Relaxed surfaces of Bi3Rh3O11 (Pn-3)

Miller indices refer to the conventional cell with roughly a = 9.2 Å. A slab's termination, or an adsorbate's site, needn't be the most stable one. Unless it was free, the lattice is the bulk crystal's, which may come from another functional.

A (100) slab (24 Bi, 88 O and 24 Rh atoms, net moment 3.3 μB), relaxed in PBEsol with the first 72 atoms held:
136
Lattice="9.275 0 0 0 9.275 0 0 0 32.6074" pbc="T T F"
O 2.371 4.997 11.465
O 2.266 8.915 11.465
O 8.513 2.266 11.867
O 5.4 2.371 11.867
Bi 0 0 12.227
Bi 4.637 4.637 12.227
O 3.875 6.904 12.587
O 0.762 7.009 12.587
O 7.009 0.36 12.99
O 6.904 4.278 12.99
Rh 6.956 2.319 13.081
O 6.956 6.956 13.242
Bi 3.571 1.066 13.294
Bi 1.066 3.571 13.294
O 1.36 1.36 13.588
O 3.277 3.277 13.588
O 5.652 2.319 14.546
O 8.261 2.319 14.546
O 4.997 5.4 14.493
Rh 6.956 5.492 14.546
O 2.319 5.652 14.546
Rh 0.854 6.956 14.546
Rh 3.783 6.956 14.546
O 2.319 8.261 14.546
Rh 6.956 8.421 14.546
O 8.915 8.513 14.493
O 8.915 5.4 14.599
O 4.997 8.513 14.599
O 3.277 1.36 15.504
O 1.36 3.277 15.504
Bi 1.066 1.066 15.798
Bi 3.571 3.571 15.798
O 6.956 6.956 15.85
Rh 6.956 2.319 16.011
O 6.904 0.36 16.102
O 7.009 4.278 16.102
O 0.762 6.904 16.505
O 3.875 7.009 16.505
Bi 4.637 0 16.865
Bi 0 4.637 16.865
O 5.4 2.266 17.225
O 8.513 2.371 17.225
O 2.266 4.997 17.627
O 2.371 8.915 17.627
Rh 2.319 6.956 17.719
O 2.319 2.319 17.879
Bi 5.704 5.704 17.931
Bi 8.209 8.209 17.931
O 7.915 5.998 18.225
O 5.998 7.915 18.225
O 4.278 0.762 19.131
O 0.36 3.875 19.131
O 0.36 0.762 19.236
Rh 2.319 0.854 19.183
O 6.956 1.014 19.183
Rh 5.492 2.319 19.183
Rh 8.421 2.319 19.183
O 6.956 3.623 19.183
Rh 2.319 3.783 19.183
O 4.278 3.875 19.236
O 1.014 6.956 19.183
O 3.623 6.956 19.183
O 5.998 5.998 20.142
O 7.915 7.915 20.142
Bi 8.209 5.704 20.436
Bi 5.704 8.209 20.436
O 2.319 2.319 20.488
Rh 2.319 6.956 20.648
O 2.371 4.997 20.74
O 2.266 8.915 20.74
O 8.513 2.266 21.142
O 5.4 2.371 21.142
O 0.766 6.852 7.27
O 3.872 7.06 7.27
Bi 0.123 4.651 7.757
Bi 4.515 9.261 7.757
O 5.406 2.25 8.042
O 8.506 2.388 8.042
O 2.253 4.982 8.347
O 2.384 8.931 8.347
Rh 2.319 6.956 8.375
O 2.319 2.319 8.675
Bi 5.302 5.797 8.735
Bi 8.61 8.115 8.735
O 7.929 5.931 8.793
O 5.984 7.981 8.793
O 4.275 0.742 9.848
O 0.363 3.896 9.848
Rh 2.284 0.866 9.916
Rh 5.506 2.33 9.868
Rh 8.406 2.307 9.868
Rh 2.353 3.771 9.916
O 3.653 6.924 9.86
O 0.984 6.988 9.86
O 0.345 0.727 9.974
O 6.922 1.002 10.001
O 6.991 3.636 10.001
O 4.292 3.911 9.974
O 5.965 6.05 10.818
O 7.947 7.862 10.818
Bi 8.093 5.579 11.1
Bi 5.819 8.333 11.1
O 2.319 2.319 11.234
Rh 2.319 6.956 11.397
Bi 9.265 0.03 21.484
Bi 4.648 4.607 21.484
O 3.846 6.88 21.87
O 0.791 7.032 21.87
O 7.013 0.356 22.289
Rh 6.956 2.319 22.307
O 6.899 4.281 22.289
O 6.956 6.956 22.589
Bi 3.763 1.082 22.801
Bi 0.875 3.556 22.801
O 1.379 1.318 22.906
O 3.259 3.319 22.906
O 5.588 2.316 23.755
O 8.324 2.321 23.755
O 4.984 5.441 23.754
O 8.919 5.404 23.825
Rh 0.823 6.906 23.755
Rh 3.814 7.007 23.755
O 4.993 8.508 23.825
O 8.929 8.471 23.754
Rh 6.965 5.475 23.909
Rh 6.948 8.438 23.909
O 2.382 5.689 24.069
O 2.256 8.223 24.069
O 3.313 1.422 24.932
O 1.325 3.215 24.932
Bi 1.204 0.922 24.97
Bi 3.434 3.715 24.97
Rh 6.956 2.319 25.117
O 6.956 6.956 25.109
O 6.991 0.471 25.315
O 6.921 4.167 25.315

A (100) slab (24 Bi, 88 O and 24 Rh atoms, net moment 2.2 μB), relaxed in PBEsol with the first 78 atoms held:
136
Lattice="9.275 0 0 0 9.275 0 0 0 33.7295" pbc="T T F"
O 6.904 0.36 11.465
O 7.009 4.278 11.465
O 0.762 6.904 11.867
O 3.875 7.009 11.867
Bi 4.637 0 12.227
Bi 0 4.637 12.227
O 5.4 2.266 12.587
O 8.513 2.371 12.587
O 2.266 4.997 12.99
O 2.371 8.915 12.99
Rh 2.319 6.956 13.081
O 2.319 2.319 13.242
Bi 5.704 5.704 13.294
Bi 8.209 8.209 13.294
O 7.915 5.998 13.588
O 5.998 7.915 13.588
O 4.278 0.762 14.493
Rh 2.319 0.854 14.546
O 6.956 1.014 14.546
Rh 5.492 2.319 14.546
Rh 8.421 2.319 14.546
O 6.956 3.623 14.546
Rh 2.319 3.783 14.546
O 0.36 3.875 14.493
O 1.014 6.956 14.546
O 3.623 6.956 14.546
O 0.36 0.762 14.599
O 4.278 3.875 14.599
O 5.998 5.998 15.504
O 7.915 7.915 15.504
Bi 8.209 5.704 15.798
Bi 5.704 8.209 15.798
O 2.319 2.319 15.85
Rh 2.319 6.956 16.011
O 2.371 4.997 16.102
O 2.266 8.915 16.102
O 8.513 2.266 16.505
O 5.4 2.371 16.505
Bi 0 0 16.865
Bi 4.637 4.637 16.865
O 3.875 6.904 17.225
O 0.762 7.009 17.225
O 7.009 0.36 17.627
O 6.904 4.278 17.627
Rh 6.956 2.319 17.719
Bi 3.571 1.066 17.931
Bi 1.066 3.571 17.931
O 6.956 6.956 17.879
O 1.36 1.36 18.225
O 3.277 3.277 18.225
O 4.997 5.4 19.131
O 8.915 8.513 19.131
O 5.652 2.319 19.183
O 8.261 2.319 19.183
O 8.915 5.4 19.236
Rh 6.956 5.492 19.183
O 2.319 5.652 19.183
Rh 0.854 6.956 19.183
Rh 3.783 6.956 19.183
O 2.319 8.261 19.183
Rh 6.956 8.421 19.183
O 4.997 8.513 19.236
O 3.277 1.36 20.142
O 1.36 3.277 20.142
Bi 1.066 1.066 20.436
Bi 3.571 3.571 20.436
O 6.956 6.956 20.488
Rh 6.956 2.319 20.648
O 6.904 0.36 20.74
O 7.009 4.278 20.74
O 0.762 6.904 21.142
O 3.875 7.009 21.142
Bi 4.637 0 21.502
Bi 0 4.637 21.502
O 5.4 2.266 21.862
O 8.513 2.371 21.862
O 2.266 4.997 22.265
O 2.371 8.915 22.265
O 8.635 2.272 7.372
Bi 9.11 0.019 7.812
O 0.688 7.12 8.001
O 6.966 0.459 8.401
O 6.92 4.254 8.414
Rh 7.108 2.435 8.493
O 3.219 3.133 8.731
Bi 0.974 3.535 8.705
O 6.974 6.999 8.659
Bi 3.621 0.953 8.803
O 1.368 1.238 8.828
O 5 5.44 9.85
Rh 6.949 5.495 9.847
O 2.312 5.648 9.804
Rh 0.851 6.969 9.839
O 2.385 8.216 9.808
O 5.565 2.34 9.887
Rh 6.912 8.424 9.912
O 8.899 8.575 9.9
O 8.297 2.352 9.964
O 8.92 5.406 9.97
Rh 3.789 6.912 10.001
O 4.967 8.495 9.984
O 1.361 3.272 10.819
Bi 3.813 3.642 10.754
O 3.284 1.334 10.856
O 6.951 6.938 11.196
Bi 1.123 1.166 11.348
Rh 6.948 2.316 11.392
Rh 2.311 6.954 22.337
Bi 5.76 5.804 22.382
O 2.313 2.301 22.533
O 7.922 5.971 22.874
O 5.999 7.909 22.911
Bi 8.451 8.28 22.976
Rh 8.427 2.275 23.729
O 0.33 3.858 23.745
O 4.283 0.769 23.759
Rh 2.275 3.787 23.817
O 4.261 3.938 23.83
O 0.927 6.978 23.843
O 3.66 6.989 23.766
O 0.363 0.803 23.88
Rh 2.312 0.857 23.882
O 6.95 1.01 23.926
Rh 5.488 2.332 23.89
O 7.023 3.579 23.922
Bi 8.259 5.59 24.927
O 6.005 5.875 24.901
O 7.857 7.771 24.998
Bi 5.612 8.173 25.024
O 2.336 2.362 25.07
Rh 2.471 7.073 25.236
O 2.329 5.096 25.329
O 2.282 8.892 25.316
O 5.325 2.483 25.729
Bi 4.473 4.657 25.918
O 3.998 6.909 26.358

A (110) slab (24 Bi, 88 O and 24 Rh atoms, net moment 1.9 μB), relaxed in PBEsol with the first 52 atoms held:
136
Lattice="9.275 0 0 0 13.1168 0 0 0 27.5768" pbc="T T F"
O 6.956 2.357 11.518
O 2.319 4.201 11.518
O 2.319 8.915 11.518
O 6.956 10.76 11.518
O 2.266 0.285 11.647
O 7.009 6.843 11.647
Bi 0 0 12.44
Rh 5.492 3.279 12.44
Rh 8.421 3.279 12.44
Bi 0 6.558 12.44
Rh 0.854 9.838 12.44
Rh 3.783 9.838 12.44
O 2.266 6.274 13.234
O 7.009 12.832 13.234
O 2.319 2.357 13.363
O 6.956 4.201 13.363
O 6.956 8.915 13.363
O 2.319 10.76 13.363
Rh 2.319 4.315 13.476
O 0.36 4.417 13.504
Rh 6.956 10.873 13.476
O 8.915 10.975 13.504
O 4.278 4.343 13.578
O 4.997 10.901 13.578
O 8.513 1.857 13.788
O 0.762 8.415 13.788
Bi 3.571 0 13.948
O 5.4 1.931 13.863
Bi 5.704 6.558 13.948
O 3.875 8.49 13.863
O 1.36 0 14.364
O 7.915 6.558 14.364
Rh 6.956 1.036 14.684
Rh 2.319 7.594 14.684
O 2.371 4.073 15.435
O 6.904 10.631 15.435
O 5.652 0 15.72
O 8.261 0 15.72
O 3.277 1.355 15.72
Bi 1.066 1.771 15.72
Bi 4.637 3.279 15.72
Bi 8.209 4.787 15.72
O 5.998 5.203 15.72
O 1.014 6.558 15.72
O 3.623 6.558 15.72
O 5.998 7.914 15.72
Bi 8.209 8.329 15.72
Bi 4.637 9.838 15.72
Bi 1.066 11.346 15.72
O 3.277 11.761 15.72
O 6.904 2.486 16.004
O 2.371 9.044 16.004
O 0.966 2.011 7.223
O 3.892 2.063 7.424
Bi 3.68 6.723 7.524
O 5.321 8.551 7.451
Bi 5.465 0.146 7.574
O 7.734 0.327 7.673
O 1.457 6.901 7.654
Rh 2.278 1.232 8.126
Rh 6.83 7.641 8.249
Bi 0.8 5.251 8.838
O 6.752 3.946 8.872
O 5.622 6.367 8.913
O 2.544 10.55 8.855
Bi 8.455 11.837 8.854
O 3.222 5.18 8.994
O 8.203 6.425 9.001
O 6.021 11.733 9.024
O 1.032 13.046 9.034
O 3.58 13.1 8.968
O 5.909 1.375 9.234
O 3.338 7.927 9.242
Bi 4.6 3.214 9.267
Bi 4.655 9.793 9.262
Bi 8.023 2.07 9.372
O 2.333 2.508 9.523
Bi 1.282 8.671 9.475
O 7.014 9.012 9.469
Rh 2.366 12.047 10.141
Rh 6.909 5.433 10.16
O 7.936 0.011 10.47
O 1.314 6.567 10.46
O 8.477 4.669 11.048
Bi 3.445 6.226 11.022
O 0.813 11.219 11.031
O 3.894 11.216 11.038
Bi 5.805 12.812 11.038
O 5.374 4.648 11.061
O 4.26 2.205 11.325
O 5.025 8.785 11.302
O 0.342 2.125 11.39
Rh 2.303 2.214 11.414
O 8.938 8.683 11.393
Rh 6.976 8.789 11.402
Rh 2.312 5.548 16.772
Rh 6.969 12.104 16.765
O 7.936 6.574 17.105
O 1.318 13.109 17.102
O 5.412 11.214 17.549
Bi 3.553 0.059 17.593
O 3.866 4.63 17.568
O 0.771 4.704 17.619
Bi 5.695 6.608 17.57
O 8.53 11.272 17.704
O 8.959 2.168 17.926
O 5.011 2.25 17.914
O 0.354 8.698 17.887
O 4.309 8.81 17.901
Rh 6.988 2.172 17.967
O 6.946 4.139 18.01
Rh 2.333 8.72 17.958
O 2.37 10.699 18.005
O 6.956 8.946 18.149
O 7.012 0.269 18.199
O 2.357 2.327 18.187
O 2.289 6.821 18.212
Rh 0.847 3.382 18.961
Rh 3.812 3.387 19.001
Rh 5.499 9.982 18.983
Bi 0.084 12.946 18.96
Bi 9.101 6.622 19.059
Rh 8.463 9.756 19.11
O 6.977 6.232 19.598
O 2.253 12.79 19.616
O 7.19 2.44 19.866
Rh 6.914 4.316 19.904
O 2.265 8.975 19.853
O 6.99 10.639 19.943
Rh 2.4 10.865 19.889
O 2.303 3.981 19.98
O 8.897 4.468 19.997
O 0.437 10.956 20.034
O 5.074 4.2 20.121
O 4.249 10.844 20.096
O 8.692 8.393 20.322

A (111) slab (24 Bi, 88 O and 24 Rh atoms), relaxed in PBEsol:
136
Lattice="13.1168 0 0 6.5584 11.3595 0 0 0 25.8123" pbc="T T F"
O 0 0 7.343
O 15.604 5.878 8.028
O 10.405 6.266 8.028
O 13.341 10.575 8.028
Rh 5.575 0.597 8.248
Rh 9.812 4.529 8.248
Rh 4.288 6.233 8.248
Bi 13.274 2.075 8.386
O 4.797 2.311 8.385
O 8.716 2.999 8.385
O 6.161 6.049 8.385
Bi 8.276 10.186 8.386
Bi 17.8 10.458 8.386
O 9.258 0.196 8.794
O 2.099 3.244 8.794
O 8.318 7.92 8.794
O 11.171 3.621 9.147
O 17.512 7.864 9.147
O 10.667 11.234 9.147
Bi 6.558 3.786 9.411
O 1.422 0.737 9.518
O 11.768 0.863 9.518
O 6.485 9.759 9.518
O 6.771 1.092 9.617
O 4.119 4.95 9.617
O 13.365 5.235 9.552
O 8.786 5.318 9.617
O 10.968 8.527 9.552
O 15.017 8.957 9.552
Rh 15.248 4.983 9.712
Rh 9.808 7.022 9.712
Rh 14.294 10.714 9.712
Bi 9.697 1.865 10.186
Bi 3.325 2.029 10.186
Bi 6.653 7.466 10.186
Bi 13.117 7.573 10.2
Rh 12.06 4.38 10.716
Rh 16.41 8.254 10.716
Rh 10.88 10.085 10.716
O 13.099 2.691 10.806
O 11.261 6.196 10.809
O 15.237 6.654 10.809
O 12.852 9.868 10.809
O 8.898 10.029 10.806
O 17.353 9.999 10.806
O 5.219 3.031 11.122
O 7.882 3.004 11.122
O 6.574 5.324 11.122
Bi 0 0 11.152
O 8.469 0.176 11.345
O 2.477 3.937 11.345
O 8.73 7.246 11.345
O 4.359 0.362 11.788
O 10.624 3.594 11.788
O 4.693 7.404 11.788
O 10.899 0.934 12.19
O 1.917 1.453 12.19
O 6.858 8.972 12.19
O 13.106 4.866 12.305
O 10.778 8.936 12.305
O 15.467 8.917 12.305
Bi 6.519 1.745 12.405
Rh 14.141 3.185 12.429
Bi 4.81 4.842 12.405
Bi 8.346 4.773 12.405
O 13.117 7.573 12.411
Rh 8.805 8.881 12.429
Rh 16.405 10.654 12.429
Rh 3.27 0.706 13.383
Rh 10.871 2.479 13.383
O 6.558 3.786 13.402
Bi 14.865 6.518 13.408
Bi 11.329 6.587 13.408
Rh 5.535 8.175 13.383
Bi 13.157 9.615 13.408
O 4.208 2.442 13.508
O 8.898 2.423 13.508
O 6.569 6.494 13.508
O 12.817 2.387 13.622
O 17.758 9.906 13.622
O 8.776 10.426 13.622
O 14.983 3.956 14.024
O 9.051 7.766 14.024
O 15.316 10.997 14.024
O 10.945 4.114 14.467
O 17.198 7.422 14.467
O 11.207 11.183 14.467
Bi 0 0 14.661
O 13.101 6.035 14.69
O 14.456 8.328 14.69
O 11.793 8.355 14.69
O 10.777 1.33 15.006
O 2.322 1.361 15.006
O 6.823 1.491 15.003
O 4.438 4.705 15.003
O 8.414 5.163 15.003
O 6.576 8.668 15.006
Rh 8.795 1.275 15.097
Rh 3.265 3.106 15.097
Rh 7.615 6.979 15.097
Bi 6.558 3.786 15.613
Bi 13.022 3.894 15.626
Bi 16.35 9.33 15.626
Bi 9.978 9.495 15.626
Rh 5.381 0.646 16.1
Rh 9.867 4.337 16.1
Rh 4.427 6.377 16.1
O 10.89 6.042 16.196
O 15.557 6.41 16.196
O 12.904 10.267 16.196
O 13.19 1.6 16.294
O 4.658 2.403 16.261
O 8.707 2.833 16.261
O 6.31 6.124 16.261
O 7.908 10.496 16.294
O 18.253 10.623 16.294
Bi 13.117 7.573 16.401
O 9.008 0.125 16.665
O 2.163 3.496 16.665
O 8.505 7.739 16.665
O 11.357 3.439 17.018
O 17.576 8.116 17.018
O 10.417 11.164 17.018
Bi 1.875 0.901 17.426
Bi 11.399 1.173 17.426
O 13.514 5.31 17.428
O 10.959 8.36 17.428
O 14.878 9.048 17.428
Bi 6.401 9.285 17.426
Rh 15.387 5.126 17.564
Rh 9.863 6.83 17.564
Rh 14.101 10.762 17.564
O 6.334 0.785 17.785
O 9.27 5.093 17.785
O 4.071 5.481 17.785
O 0 0 18.469
